Relaxed structures from a DFT study of Pb at the Σ5 (210)[001] symmetric tilt grain boundary in fcc Al

They can include metastable forms and reference structures, such as a clean host or a free molecule. Learned potentials proposed many of the starting structures, and made any amorphous part.

A periodic cell (Al159Pb), relaxed in r2SCAN with the first 25 atoms held:
160
Lattice="9.9866 4.4662 0 0 8.9323 0 0 0 29.5646" pbc="T T T"
Al 1.997 0.936 0
Al 0 5.402 0
Al 3.995 5.402 0
Al 7.989 5.402 0
Al 5.992 9.868 0
Al 1.997 3.582 1.27
Al 5.992 3.583 1.27
Al 0 8.049 1.27
Al 3.995 8.049 1.27
Al 7.989 8.049 1.27
Al 0 1.785 1.966
Al 1.997 6.252 1.966
Al 5.992 6.252 1.966
Al 3.995 10.718 1.966
Al 7.989 10.718 1.966
Al 0 1.785 27.598
Al 1.997 6.252 27.598
Al 5.992 6.252 27.598
Al 3.995 10.718 27.598
Al 7.989 10.718 27.598
Al 1.997 3.582 28.295
Al 5.992 3.583 28.295
Al 0 8.049 28.295
Al 3.995 8.049 28.295
Al 7.989 8.049 28.295
Al 0.001 4.488 2.892
Al 3.995 4.487 2.89
Al 7.991 4.486 2.892
Al 1.998 8.952 2.894
Al 5.993 8.953 2.892
Al 1.996 2.666 3.832
Al 0 7.131 3.836
Al 3.993 7.131 3.831
Al 7.989 7.132 3.832
Al 5.991 11.598 3.832
Al 1.995 5.36 4.685
Al 5.989 5.359 4.683
Al 9.984 5.357 4.685
Al 3.993 9.826 4.682
Al 7.988 9.825 4.684
Al 0 3.574 5.575
Al 3.994 3.573 5.577
Al 1.996 8.037 5.582
Al 5.994 8.038 5.577
Al 7.992 12.504 5.582
Al 2 1.771 6.469
Al 0.001 6.238 6.481
Al 3.996 6.237 6.47
Al 7.99 6.237 6.47
Al 5.995 10.705 6.469
Al 5.994 4.448 7.361
Al 1.998 4.454 7.361
Al 0.001 8.916 7.375
Al 3.998 8.913 7.36
Al 7.993 8.918 7.361
Al 0.002 2.668 8.24
Al 3.994 2.66 8.25
Al 1.995 7.125 8.267
Al 5.999 7.124 8.251
Al 7.998 11.592 8.268
Al 3.997 5.329 9.14
Al 7.987 5.329 9.141
Al 2.008 9.795 9.141
Al 5.997 9.794 9.141
Al 0.005 5.327 9.169
Al 2.007 3.548 10.033
Al 5.992 3.532 10.027
Al 4.006 7.998 10.029
Al 7.991 8.012 10.035
Al 0.007 8.004 10.073
Al 0.005 1.783 10.844
Al 2.003 6.218 10.922
Al 5.99 6.237 10.894
Al 4.006 10.704 10.893
Al 7.993 10.685 10.921
Al 4.033 4.446 11.826
Al 7.941 4.388 11.796
Al 2.051 8.856 11.797
Al 5.957 8.914 11.826
Al 0.001 4.39 11.885
Al 2.108 2.713 12.721
Al 7.88 7.183 12.724
Al 0.003 7.046 12.802
Al 4.024 7.109 12.783
Al 5.97 11.577 12.781
Al 2.041 5.312 13.52
Al 6.012 5.303 13.51
Al 3.987 9.77 13.509
Al 7.956 9.78 13.519
Pb 0 0.95 13.672
Al 4.013 3.466 14.799
Al 2.161 7.832 14.845
Al 5.982 7.939 14.797
Al 7.843 12.303 14.848
Al 0.007 3.776 14.894
Al 2.039 5.316 16.095
Al 5.997 5.303 16.073
Al 3.982 9.771 16.072
Al 7.942 9.781 16.093
Al 9.979 5.32 16.312
Al 0.003 7.111 16.748
Al 2.005 2.657 16.808
Al 4.035 7.104 16.828
Al 7.983 7.126 16.81
Al 5.955 11.569 16.828
Al 0.001 4.439 17.739
Al 4.004 4.419 17.742
Al 5.981 8.886 17.74
Al 7.953 4.405 17.76
Al 2.031 8.871 17.758
Al -0.001 1.808 18.749
Al 1.994 6.24 18.668
Al 6.001 6.233 18.67
Al 3.984 10.698 18.67
Al 7.991 10.706 18.667
Al 5.983 3.538 19.543
Al 2.002 3.552 19.532
Al 0.001 8.017 19.515
Al 4.004 8.007 19.544
Al 7.987 8.02 19.534
Al 0.002 5.336 20.424
Al 3.997 5.332 20.419
Al 7.986 5.331 20.433
Al 2.003 9.796 20.433
Al 5.994 9.797 20.419
Al 0.001 2.676 21.341
Al 3.993 2.66 21.315
Al 1.997 7.129 21.313
Al 5.995 7.127 21.314
Al 7.991 11.595 21.313
Al 5.989 4.447 22.21
Al 1.999 4.452 22.209
Al 3.998 8.915 22.21
Al 7.985 8.919 22.209
Al 9.986 13.38 22.203
Al 1.997 1.77 23.102
Al 3.993 6.236 23.098
Al 7.986 6.235 23.104
Al 5.99 10.703 23.098
Al 9.985 10.703 23.098
Al 3.992 3.569 23.993
Al 1.994 8.034 23.991
Al 5.989 8.034 23.992
Al 9.983 8.039 23.999
Al 7.987 12.501 23.991
Al 1.996 5.355 24.884
Al 5.99 5.354 24.885
Al 9.984 5.354 24.881
Al 3.993 9.822 24.884
Al 7.986 9.822 24.881
Al 1.997 2.66 25.737
Al -0.001 7.126 25.735
Al 3.994 7.126 25.736
Al 7.989 7.126 25.737
Al 5.993 11.592 25.735
Al 3.993 4.482 26.671
Al 7.988 4.481 26.671
Al 1.996 8.948 26.671
Al 5.991 8.948 26.672
Al 9.984 8.948 26.673

A periodic cell (Al160Pb), relaxed in r2SCAN with the first 25 atoms held:
161
Lattice="9.9866 4.4662 0 0 8.9323 0 0 0 29.5646" pbc="T T T"
Al 1.997 0.936 0
Al 0 5.402 0
Al 3.995 5.402 0
Al 7.989 5.402 0
Al 5.992 9.868 0
Al 1.997 3.582 1.27
Al 5.992 3.583 1.27
Al 0 8.049 1.27
Al 3.995 8.049 1.27
Al 7.989 8.049 1.27
Al 0 1.785 1.966
Al 1.997 6.252 1.966
Al 5.992 6.252 1.966
Al 3.995 10.718 1.966
Al 7.989 10.718 1.966
Al 0 1.785 27.598
Al 1.997 6.252 27.598
Al 5.992 6.252 27.598
Al 3.995 10.718 27.598
Al 7.989 10.718 27.598
Al 1.997 3.582 28.295
Al 5.992 3.583 28.295
Al 0 8.049 28.295
Al 3.995 8.049 28.295
Al 7.989 8.049 28.295
Al 0.001 4.483 2.881
Al 3.996 4.484 2.877
Al 7.989 4.48 2.878
Al 1.998 8.946 2.88
Al 5.994 8.948 2.879
Al 1.998 2.658 3.817
Al -0.001 7.119 3.821
Al 3.996 7.119 3.815
Al 7.988 7.123 3.817
Al 5.99 11.588 3.817
Al 1.996 5.345 4.668
Al 5.992 5.344 4.662
Al 9.984 5.347 4.653
Al 3.992 9.809 4.661
Al 7.99 9.81 4.666
Al 1.998 8.019 5.55
Al 7.99 12.486 5.549
Al 0.001 3.556 5.554
Al 3.996 3.556 5.551
Al 5.994 8.019 5.553
Al 2 1.754 6.438
Al 4.003 6.213 6.439
Al 7.992 6.219 6.439
Al 5.993 10.68 6.438
Al 0.004 6.213 6.451
Al 1.998 4.424 7.336
Al 5.999 4.421 7.323
Al 0.002 8.901 7.305
Al 3.996 8.885 7.323
Al 7.997 8.891 7.335
Al 0.002 2.636 8.214
Al 3.997 2.63 8.211
Al 2.006 7.091 8.209
Al 5.999 7.093 8.213
Al 7.988 11.559 8.209
Al 0.007 5.291 9.137
Al 4.015 5.29 9.092
Al 7.985 5.307 9.09
Al 2.014 9.771 9.092
Al 5.982 9.754 9.094
Al 0.009 8.002 9.907
Al 2.011 3.502 10.006
Al 5.989 3.497 9.976
Al 4.012 7.961 9.979
Al 7.992 7.967 10.006
Al 0.005 1.73 10.831
Al 2.058 6.158 10.841
Al 7.942 10.628 10.841
Al 5.994 6.198 10.859
Al 4.006 10.667 10.862
Al 7.926 4.363 11.718
Al 2.069 8.828 11.725
Al 4.048 4.385 11.784
Al 5.949 8.852 11.782
Al 0.002 4.31 11.86
Al 0.009 6.995 12.372
Al 2.069 2.646 12.72
Al 4.03 7.078 12.732
Al 7.922 7.116 12.723
Al 5.972 11.549 12.735
Al 2.122 5.254 13.472
Al 6.012 5.281 13.494
Al 3.998 9.75 13.493
Al 7.886 9.72 13.473
Pb 9.984 5.155 13.661
Al 4.021 3.457 14.793
Al 0.008 6.229 14.781
Al 5.983 7.929 14.784
Al 0.018 3.523 14.911
Al 2.337 7.829 14.86
Al 7.678 12.306 14.879
Al 2.13 5.297 16.121
Al 5.977 5.335 16.084
Al 4.009 9.8 16.083
Al 7.865 9.764 16.119
Al 0.002 0.93 16.326
Al 2.033 2.676 16.848
Al 7.969 7.144 16.846
Al 4.045 7.128 16.895
Al 5.949 11.59 16.895
Al 0.005 7.236 17.087
Al 0.006 4.467 17.745
Al 4.033 4.434 17.808
Al 7.948 4.457 17.799
Al 2.044 8.922 17.801
Al 5.964 8.902 17.808
Al 2.017 6.253 18.719
Al 6.006 6.252 18.715
Al 3.989 10.715 18.715
Al 7.977 10.72 18.717
Al 0.003 1.835 18.791
Al 2.004 3.573 19.565
Al 5.997 3.556 19.59
Al 3.996 8.025 19.593
Al 7.991 8.042 19.568
Al 0.003 8.065 19.654
Al 0.007 5.349 20.458
Al 4.007 5.346 20.468
Al 7.985 5.358 20.477
Al 2.01 9.824 20.477
Al 5.99 9.81 20.468
Al 5.997 7.144 21.35
Al 0.004 2.692 21.379
Al 3.997 2.678 21.351
Al 2.005 7.139 21.36
Al 7.989 11.606 21.36
Al 2 4.463 22.238
Al 5.993 4.459 22.241
Al 3.998 8.93 22.245
Al 7.99 8.933 22.238
Al 0.004 0.003 22.262
Al 2 1.783 23.13
Al 0.001 6.247 23.124
Al 3.998 6.247 23.128
Al 7.986 6.249 23.129
Al 5.989 10.713 23.128
Al 3.993 3.579 24.017
Al 7.987 3.577 24.018
Al 1.996 8.042 24.018
Al 5.991 8.046 24.016
Al 9.984 8.049 24.024
Al -0.001 0.898 24.91
Al 1.997 5.362 24.902
Al 5.992 5.359 24.904
Al 3.994 9.828 24.904
Al 7.988 9.829 24.899
Al 0.001 7.131 25.748
Al 5.992 11.596 25.749
Al 2 2.666 25.751
Al 3.996 7.13 25.751
Al 7.989 7.133 25.751
Al 3.993 4.486 26.685
Al 7.988 4.484 26.686
Al 1.997 8.952 26.686
Al 5.991 8.953 26.686
Al 9.985 8.953 26.685

A periodic cell (Al159Pb), relaxed in r2SCAN with the first 25 atoms held:
160
Lattice="9.9866 4.4662 0 0 8.9323 0 0 0 29.5646" pbc="T T T"
Al 1.997 0.936 0
Al 0 5.402 0
Al 3.995 5.402 0
Al 7.989 5.402 0
Al 5.992 9.868 0
Al 1.997 3.582 1.27
Al 5.992 3.583 1.27
Al 0 8.049 1.27
Al 3.995 8.049 1.27
Al 7.989 8.049 1.27
Al 0 1.785 1.966
Al 1.997 6.252 1.966
Al 5.992 6.252 1.966
Al 3.995 10.718 1.966
Al 7.989 10.718 1.966
Al 0 1.785 27.598
Al 1.997 6.252 27.598
Al 5.992 6.252 27.598
Al 3.995 10.718 27.598
Al 7.989 10.718 27.598
Al 1.997 3.582 28.295
Al 5.992 3.583 28.295
Al 0 8.049 28.295
Al 3.995 8.049 28.295
Al 7.989 8.049 28.295
Al 0.001 4.491 2.893
Al 3.994 4.492 2.893
Al 7.992 4.492 2.893
Al 1.998 8.959 2.89
Al 5.993 8.958 2.895
Al 1.993 2.674 3.836
Al 3.992 7.141 3.832
Al 7.99 7.139 3.838
Al 5.992 11.607 3.831
Al 9.984 11.607 3.834
Al 1.991 5.371 4.685
Al 5.991 5.372 4.683
Al 9.983 5.371 4.694
Al 3.99 9.838 4.684
Al 7.989 9.837 4.686
Al 3.992 3.586 5.579
Al 7.992 3.589 5.582
Al 1.992 8.058 5.581
Al 5.994 8.053 5.582
Al 9.984 8.053 5.588
Al 1.994 1.789 6.485
Al -0.001 6.258 6.479
Al 3.993 6.26 6.465
Al 7.994 6.255 6.488
Al 5.995 10.725 6.464
Al 0.001 0.007 7.393
Al 2 4.477 7.363
Al 5.991 4.472 7.361
Al 3.995 8.94 7.361
Al 7.987 8.941 7.364
Al 0.003 2.694 8.28
Al 3.995 2.683 8.259
Al 5.992 7.149 8.258
Al 2 7.162 8.263
Al 7.99 11.624 8.261
Al 0.001 5.378 9.138
Al 3.998 5.374 9.134
Al 5.993 9.84 9.134
Al 7.987 5.34 9.172
Al 2.005 9.809 9.171
Al 2.03 3.556 10.018
Al 5.98 3.59 10.036
Al 7.963 8.022 10.015
Al 4.012 8.056 10.039
Al 0.005 8.014 10.111
Al 0.003 1.728 10.899
Al 3.994 1.797 10.925
Al 2.06 6.333 10.923
Al 5.998 6.262 10.926
Al 7.93 10.805 10.92
Al 3.97 4.474 11.788
Al 6.019 8.937 11.789
Al 7.969 4.48 11.921
Al 2.02 8.951 11.922
Pb 9.983 8.925 12.123
Al 5.915 2.764 12.748
Al 4.074 7.232 12.751
Al 2.16 2.649 12.942
Al 7.826 7.113 12.944
Al 0.003 7.289 12.968
Al 0.005 1.01 13.535
Al 5.874 5.333 13.551
Al 2.268 5.493 13.608
Al 4.117 9.803 13.551
Al 7.722 9.955 13.615
Al 7.955 3.567 14.835
Al 2.046 8.035 14.831
Al 4.027 3.488 14.887
Al 5.972 7.956 14.89
Al 0.003 3.403 15.034
Al 1.967 5.268 16.115
Al 5.988 5.298 16.105
Al 9.983 5.269 16.101
Al 8.015 9.734 16.12
Al 3.998 9.763 16.106
Al 2.014 2.61 16.832
Al 0.004 7.09 16.781
Al 3.984 7.088 16.811
Al 7.978 7.075 16.836
Al 6.007 11.554 16.81
Al 3.994 4.394 17.739
Al 7.991 4.392 17.739
Al 1.999 8.858 17.737
Al 5.994 8.86 17.742
Al 0.001 4.396 17.783
Al 0.002 1.742 18.677
Al 1.995 6.215 18.669
Al 5.988 6.213 18.68
Al 4.003 10.678 18.68
Al 7.993 10.681 18.672
Al 2.003 3.519 19.537
Al 5.997 3.522 19.53
Al 0.003 7.985 19.523
Al 3.996 7.988 19.53
Al 7.988 7.986 19.539
Al 0.003 5.313 20.432
Al 3.995 5.31 20.42
Al 7.992 5.307 20.422
Al 2.002 9.774 20.421
Al 5.999 9.775 20.421
Al 0.001 2.643 21.316
Al 3.999 2.645 21.316
Al 1.998 7.11 21.312
Al 5.992 7.11 21.317
Al 7.99 11.577 21.313
Al 1.998 4.433 22.207
Al 5.992 4.434 22.207
Al 0 8.899 22.205
Al 3.997 8.899 22.206
Al 7.99 8.899 22.21
Al 1.997 1.756 23.097
Al -0.001 6.223 23.101
Al 3.994 6.222 23.096
Al 7.989 6.222 23.098
Al 5.993 10.688 23.098
Al 3.993 3.558 23.991
Al 1.996 8.024 23.989
Al 5.991 8.024 23.992
Al 9.984 8.023 23.992
Al 7.987 12.49 23.99
Al 1.996 5.346 24.882
Al 5.99 5.347 24.881
Al 9.985 5.346 24.881
Al 3.993 9.812 24.881
Al 7.987 9.812 24.882
Al 1.998 2.653 25.735
Al 0 7.12 25.735
Al 3.996 7.12 25.734
Al 7.991 7.12 25.734
Al 5.993 11.586 25.734
Al 3.993 4.478 26.669
Al 7.989 4.478 26.67
Al 1.996 8.944 26.669
Al 5.991 8.944 26.67
Al 9.986 8.944 26.67

A periodic cell (Al159Pb), relaxed in r2SCAN with the first 25 atoms held:
160
Lattice="9.9866 4.4662 0 0 8.9323 0 0 0 29.5646" pbc="T T T"
Al 1.997 0.936 0
Al 0 5.402 0
Al 3.995 5.402 0
Al 7.989 5.402 0
Al 5.992 9.868 0
Al 1.997 3.582 1.27
Al 5.992 3.583 1.27
Al 0 8.049 1.27
Al 3.995 8.049 1.27
Al 7.989 8.049 1.27
Al 0 1.785 1.966
Al 1.997 6.252 1.966
Al 5.992 6.252 1.966
Al 3.995 10.718 1.966
Al 7.989 10.718 1.966
Al 0 1.785 27.598
Al 1.997 6.252 27.598
Al 5.992 6.252 27.598
Al 3.995 10.718 27.598
Al 7.989 10.718 27.598
Al 1.997 3.582 28.295
Al 5.992 3.583 28.295
Al 0 8.049 28.295
Al 3.995 8.049 28.295
Al 7.989 8.049 28.295
Al 0.001 4.492 2.886
Al 3.995 4.488 2.892
Al 7.993 4.486 2.898
Al 1.998 8.951 2.897
Al 5.993 8.953 2.891
Al 1.997 2.664 3.831
Al 3.994 7.131 3.834
Al 7.988 7.13 3.83
Al 5.992 11.598 3.835
Al 9.985 11.601 3.84
Al 1.995 5.364 4.685
Al 5.989 5.357 4.685
Al 9.984 5.359 4.697
Al 3.995 9.822 4.684
Al 7.986 9.829 4.684
Al 0 3.584 5.558
Al 3.99 3.57 5.58
Al 1.994 8.038 5.593
Al 5.996 8.035 5.577
Al 7.993 12.504 5.595
Al 2.01 1.772 6.47
Al 0.002 6.239 6.495
Al 4 6.238 6.474
Al 7.981 6.237 6.469
Al 5.99 10.703 6.477
Al 5.981 4.441 7.362
Al 2.014 4.459 7.366
Al 0.003 8.915 7.401
Al 4.01 8.907 7.362
Al 7.976 8.923 7.366
Al 0.003 2.691 8.162
Al 4.005 2.67 8.268
Al 2.014 7.111 8.281
Al 5.988 7.136 8.266
Al 7.978 11.575 8.281
Al 7.916 5.292 9.117
Al 2.081 9.76 9.119
Al 0.005 5.293 9.185
Al 4.038 5.352 9.176
Al 5.956 9.819 9.173
Al 2.092 3.616 10.04
Al 7.906 8.085 10.034
Al 5.981 3.534 10.091
Al 0.008 7.908 10.063
Al 4.023 8 10.095
Al 2.032 6.24 10.949
Al 7.969 10.704 10.947
Pb 0.005 1.811 10.967
Al 6.036 6.233 10.972
Al 3.967 10.7 10.973
Al 3.996 4.422 11.897
Al 6.004 8.889 11.896
Al 7.93 4.35 11.975
Al 0.008 4.546 11.96
Al 2.071 8.815 11.979
Al 4.044 7.108 12.843
Al 5.958 11.576 12.845
Al 0.008 7.156 12.856
Al 2.079 2.68 13.027
Al 7.918 7.147 13.03
Al 5.965 5.297 13.57
Al 2.034 5.373 13.551
Al 4.041 9.763 13.569
Al 7.972 9.841 13.552
Al 0.008 0.828 13.655
Al 0.009 3.518 14.834
Al 4.043 3.514 14.869
Al 2.024 7.975 14.854
Al 5.96 7.981 14.869
Al 7.982 12.442 14.854
Al 1.991 5.334 16.099
Al 5.993 5.331 16.112
Al 3.989 9.798 16.111
Al 7.989 9.798 16.1
Al 9.984 5.323 16.165
Al 2.001 2.666 16.792
Al 0.002 7.124 16.807
Al 3.996 7.124 16.812
Al 7.99 7.132 16.793
Al 5.995 11.589 16.811
Al 0 4.428 17.731
Al 3.993 4.432 17.735
Al 5.994 8.898 17.736
Al 7.984 4.429 17.75
Al 2.004 8.895 17.75
Al 0 1.791 18.689
Al 1.996 6.248 18.671
Al 5.993 6.251 18.675
Al 3.994 10.716 18.674
Al 7.992 10.714 18.672
Al 1.999 3.554 19.524
Al 5.992 3.553 19.53
Al 0.002 8.019 19.531
Al 3.999 8.02 19.53
Al 7.991 8.022 19.526
Al 0.003 5.338 20.418
Al 3.998 5.339 20.418
Al 7.992 5.339 20.423
Al 2 9.805 20.423
Al 5.995 9.806 20.419
Al 0.001 2.673 21.318
Al 3.995 2.671 21.313
Al 1.999 7.137 21.312
Al 5.994 7.138 21.312
Al 7.991 11.602 21.313
Al 1.997 4.456 22.203
Al 5.991 4.456 22.206
Al 0 8.921 22.205
Al 3.996 8.922 22.204
Al 7.989 8.922 22.204
Al 1.997 1.775 23.096
Al 3.994 6.241 23.095
Al 7.989 6.242 23.098
Al 5.991 10.707 23.095
Al 9.985 10.706 23.096
Al 3.991 3.573 23.989
Al 7.986 3.573 23.99
Al 1.995 8.04 23.989
Al 5.99 8.04 23.989
Al 9.983 8.04 23.991
Al 1.996 5.359 24.881
Al 5.989 5.359 24.881
Al 9.985 5.358 24.881
Al 3.992 9.825 24.88
Al 7.987 9.824 24.881
Al 1.997 2.662 25.734
Al 0 7.129 25.733
Al 3.995 7.129 25.734
Al 7.99 7.129 25.734
Al 5.992 11.595 25.733
Al 3.994 4.483 26.67
Al 7.988 4.483 26.671
Al 1.996 8.949 26.67
Al 5.99 8.949 26.669
Al 9.985 8.949 26.67

A slab (Al159Pb), relaxed in r2SCAN with the first 25 atoms held:
160
Lattice="9.9866 4.4662 0 0 8.9323 0 0 0 40.95" pbc="T T F"
Al 3.992 1.818 18.054
Al 1.994 6.284 18.054
Al 5.989 6.284 18.054
Al 9.984 6.283 18.054
Al 7.986 10.75 18.054
Al 1.994 3.62 18.771
Al 5.989 3.62 18.771
Al 3.992 8.086 18.771
Al 7.986 8.086 18.771
Al 9.984 12.552 18.771
Al 1.994 0.985 20.053
Al 3.992 5.451 20.053
Al 7.986 5.451 20.053
Al 5.989 9.917 20.053
Al 9.984 9.917 20.053
Al 1.994 3.634 21.32
Al 5.989 3.634 21.32
Al 3.992 8.1 21.32
Al 7.986 8.1 21.32
Al 9.984 12.566 21.32
Al 3.992 1.835 22.014
Al 1.994 6.3 22.014
Al 5.989 6.3 22.014
Al 9.984 6.3 22.014
Al 7.986 10.767 22.014
Pb 9.985 8.061 5.088
Al 2 5.428 6.447
Al 7.981 9.896 6.448
Al 5.97 5.413 6.479
Al 9.983 5.411 6.5
Al 4.015 9.876 6.478
Al 2.051 2.713 7.228
Al 5.985 2.75 7.16
Al 0.001 7.214 7.171
Al 4.003 7.212 7.158
Al 7.935 7.181 7.225
Al 3.972 4.489 8.145
Al 6.009 8.955 8.146
Al 7.972 4.495 8.153
Al 2.009 8.959 8.154
Al 9.984 8.959 8.181
Al 1.993 6.282 9.044
Al 7.993 10.75 9.044
Al 4.02 1.816 9.076
Al 5.962 6.28 9.076
Al 9.984 6.293 9.071
Al 9.983 12.507 9.93
Al 1.998 3.569 9.954
Al 5.989 3.57 9.951
Al 3.994 8.034 9.953
Al 7.986 8.036 9.954
Al 3.987 5.349 10.838
Al 0 5.364 10.848
Al 7.983 5.356 10.838
Al 2.001 9.821 10.837
Al 5.999 9.814 10.836
Al 0 2.682 11.735
Al 3.996 2.68 11.746
Al 2.004 7.147 11.728
Al 5.992 7.145 11.747
Al 7.983 11.617 11.725
Al 1.999 4.473 12.639
Al 5.992 4.474 12.639
Al 9.984 4.474 12.623
Al 3.992 8.941 12.638
Al 7.984 8.938 12.639
Al 1.993 1.801 13.54
Al 3.993 6.268 13.539
Al 7.988 6.269 13.539
Al 5.987 10.734 13.538
Al 9.982 10.739 13.531
Al 3.992 3.601 14.441
Al 7.985 3.604 14.431
Al 1.996 8.067 14.43
Al 5.99 8.068 14.44
Al 9.983 8.071 14.434
Al 1.993 5.395 15.325
Al 5.989 5.391 15.327
Al 9.984 5.394 15.323
Al 3.992 9.858 15.328
Al 7.987 9.863 15.324
Al 1.997 2.698 16.187
Al 5.995 2.7 16.186
Al 3.989 7.166 16.184
Al 7.987 7.166 16.184
Al 9.985 11.636 16.183
Al 3.991 4.518 17.132
Al 7.986 4.517 17.13
Al 1.996 8.983 17.129
Al 5.989 8.985 17.128
Al 9.984 8.985 17.124
Al 3.991 4.534 22.956
Al 7.986 4.53 22.956
Al 1.996 8.999 22.952
Al 5.99 8.998 22.954
Al 9.982 8.998 22.956
Al 1.997 2.71 23.895
Al 5.988 2.711 23.895
Al 3.995 7.178 23.893
Al 7.984 7.176 23.892
Al 9.984 11.642 23.898
Al 5.985 5.403 24.749
Al 1.992 5.408 24.753
Al 9.982 5.405 24.751
Al 3.988 9.87 24.755
Al 7.983 9.872 24.755
Al 7.987 3.611 25.643
Al 1.991 8.081 25.643
Al 9.983 8.081 25.648
Al 3.986 3.612 25.652
Al 5.991 8.081 25.652
Al 1.993 1.812 26.544
Al 3.994 6.279 26.54
Al 7.988 6.277 26.543
Al 5.989 10.743 26.537
Al 9.986 10.737 26.55
Al 1.99 4.481 27.446
Al 5.987 4.483 27.43
Al 9.982 4.486 27.436
Al 3.987 8.949 27.432
Al 7.989 8.95 27.448
Al 3.988 2.683 28.346
Al 1.989 7.153 28.332
Al 5.992 7.154 28.345
Al 7.991 11.617 28.33
Al 9.985 7.158 28.35
Al 1.992 0.896 29.227
Al 3.996 5.361 29.223
Al 7.986 5.364 29.228
Al 5.98 9.829 29.219
Al 9.984 9.811 29.27
Al 1.991 3.574 30.145
Al 5.989 3.564 30.114
Al 3.988 8.03 30.114
Al 7.99 8.037 30.144
Al 9.984 12.506 30.119
Al 3.965 1.791 31.034
Al 1.982 6.259 31.006
Al 6.008 6.259 31.034
Al 9.981 6.264 31.03
Al 7.99 10.727 31.007
Al 4.003 4.518 31.88
Al 7.977 4.502 31.89
Al 1.996 8.967 31.896
Al 5.968 8.98 31.88
Al 9.976 8.963 32.043
Al 5.961 2.721 32.778
Al 4.01 7.188 32.773
Al 9.98 11.626 32.817
Al 1.937 2.723 32.867
Al 8.037 7.189 32.871
Al 9.98 5.343 33.739
Al 2.055 5.443 33.711
Al 7.913 9.909 33.708
Al 5.999 5.433 33.804
Al 3.972 9.9 33.804
Al 3.981 3.641 34.473
Al 7.958 3.617 34.481
Al 2.019 8.077 34.479
Al 5.991 8.111 34.471

A slab (Al160Pb), relaxed in r2SCAN with the first 25 atoms held:
161
Lattice="9.9866 4.4662 0 0 8.9323 0 0 0 40.95" pbc="T T F"
Al 3.992 1.818 18.054
Al 1.994 6.284 18.054
Al 5.989 6.284 18.054
Al 9.984 6.283 18.054
Al 7.986 10.75 18.054
Al 1.994 3.62 18.771
Al 5.989 3.62 18.771
Al 3.992 8.086 18.771
Al 7.986 8.086 18.771
Al 9.984 12.552 18.771
Al 1.994 0.985 20.053
Al 3.992 5.451 20.053
Al 7.986 5.451 20.053
Al 5.989 9.917 20.053
Al 9.984 9.917 20.053
Al 1.994 3.634 21.32
Al 5.989 3.634 21.32
Al 3.992 8.1 21.32
Al 7.986 8.1 21.32
Al 9.984 12.566 21.32
Al 3.992 1.835 22.014
Al 1.994 6.3 22.014
Al 5.989 6.3 22.014
Al 9.984 6.3 22.014
Al 7.986 10.767 22.014
Pb 9.983 8.053 5.089
Al 1.999 5.424 6.447
Al 7.982 9.893 6.449
Al 5.969 5.407 6.482
Al 9.982 5.406 6.502
Al 4.014 9.873 6.479
Al 2.051 2.709 7.229
Al 5.984 2.745 7.16
Al 0 7.209 7.171
Al 4.003 7.209 7.159
Al 7.934 7.177 7.228
Al 3.97 4.485 8.145
Al 6.008 8.953 8.147
Al 7.972 4.49 8.155
Al 2.01 8.956 8.155
Al 9.984 8.955 8.182
Al 1.992 6.279 9.044
Al 7.993 10.746 9.046
Al 4.02 1.812 9.077
Al 5.961 6.277 9.077
Al 9.984 6.288 9.072
Al 9.983 12.503 9.931
Al 1.997 3.566 9.954
Al 5.988 3.566 9.951
Al 3.994 8.032 9.953
Al 7.986 8.034 9.955
Al 3.987 5.346 10.839
Al 0 5.361 10.848
Al 7.983 5.353 10.84
Al 2.001 9.819 10.838
Al 5.998 9.812 10.837
Al 0 2.679 11.736
Al 3.995 2.678 11.747
Al 2.004 7.144 11.727
Al 5.992 7.142 11.747
Al 7.983 11.614 11.726
Al 1.999 4.471 12.639
Al 5.992 4.471 12.639
Al 9.984 4.471 12.625
Al 3.991 8.939 12.639
Al 7.982 8.936 12.639
Al 1.992 1.8 13.54
Al 3.993 6.266 13.54
Al 7.987 6.267 13.539
Al 5.986 10.732 13.538
Al 9.982 10.738 13.531
Al 3.992 3.6 14.441
Al 7.985 3.602 14.432
Al 1.996 8.066 14.43
Al 5.99 8.066 14.44
Al 9.982 8.07 14.435
Al 1.993 5.394 15.325
Al 5.989 5.39 15.327
Al 9.984 5.393 15.324
Al 3.992 9.857 15.329
Al 7.986 9.86 15.324
Al 1.996 2.698 16.186
Al 5.995 2.699 16.186
Al 3.989 7.167 16.186
Al 7.986 7.165 16.184
Al 9.985 11.635 16.183
Al 3.991 4.517 17.13
Al 7.986 4.516 17.128
Al 1.996 8.984 17.129
Al 5.989 8.984 17.13
Al 9.983 8.984 17.125
Al 3.991 4.533 22.955
Al 7.987 4.532 22.954
Al 1.996 9 22.954
Al 5.989 8.999 22.955
Al 9.983 8.999 22.954
Al 1.995 2.712 23.894
Al 5.989 2.71 23.893
Al 3.993 7.177 23.893
Al 7.986 7.178 23.892
Al 9.984 11.644 23.894
Al 1.991 5.408 24.753
Al 5.984 5.405 24.751
Al 9.98 5.406 24.752
Al 3.987 9.872 24.752
Al 7.982 9.873 24.754
Al 3.99 3.615 25.648
Al 7.984 3.614 25.649
Al 1.993 8.081 25.65
Al 5.987 8.081 25.649
Al 9.982 8.082 25.648
Al 1.996 1.811 26.544
Al -0.001 6.277 26.544
Al 3.993 6.278 26.542
Al 7.987 6.277 26.543
Al 5.99 10.744 26.543
Al 1.993 4.486 27.438
Al 5.987 4.485 27.437
Al 9.982 4.484 27.437
Al 3.99 8.951 27.436
Al 7.983 8.952 27.437
Al 3.992 2.69 28.341
Al 1.995 7.157 28.342
Al 5.987 7.156 28.34
Al 9.983 7.156 28.34
Al 7.985 11.622 28.34
Al 1.993 0.895 29.233
Al 3.99 5.362 29.232
Al 7.984 5.361 29.232
Al 5.987 9.828 29.232
Al 9.982 9.828 29.233
Al 1.993 3.574 30.127
Al 5.988 3.574 30.127
Al 3.99 8.04 30.128
Al 7.986 8.04 30.126
Al 9.983 12.506 30.127
Al 3.987 1.792 31.025
Al 1.99 6.259 31.027
Al 5.985 6.258 31.025
Al 9.98 6.257 31.026
Al 7.982 10.725 31.025
Al 3.987 4.52 31.912
Al 7.981 4.519 31.912
Al 1.989 8.986 31.915
Al 5.984 8.987 31.911
Al 9.979 8.986 31.913
Al 1.989 2.723 32.806
Al 5.984 2.723 32.805
Al 3.986 7.19 32.805
Al 7.982 7.188 32.804
Al 9.978 11.655 32.807
Al 1.989 5.434 33.814
Al 5.983 5.433 33.812
Al 9.978 5.433 33.813
Al 3.985 9.899 33.812
Al 7.981 9.9 33.812
Al 3.989 3.637 34.492
Al 7.982 3.638 34.492
Al 1.992 8.102 34.494
Al 5.986 8.103 34.489
Al 9.98 8.103 34.492
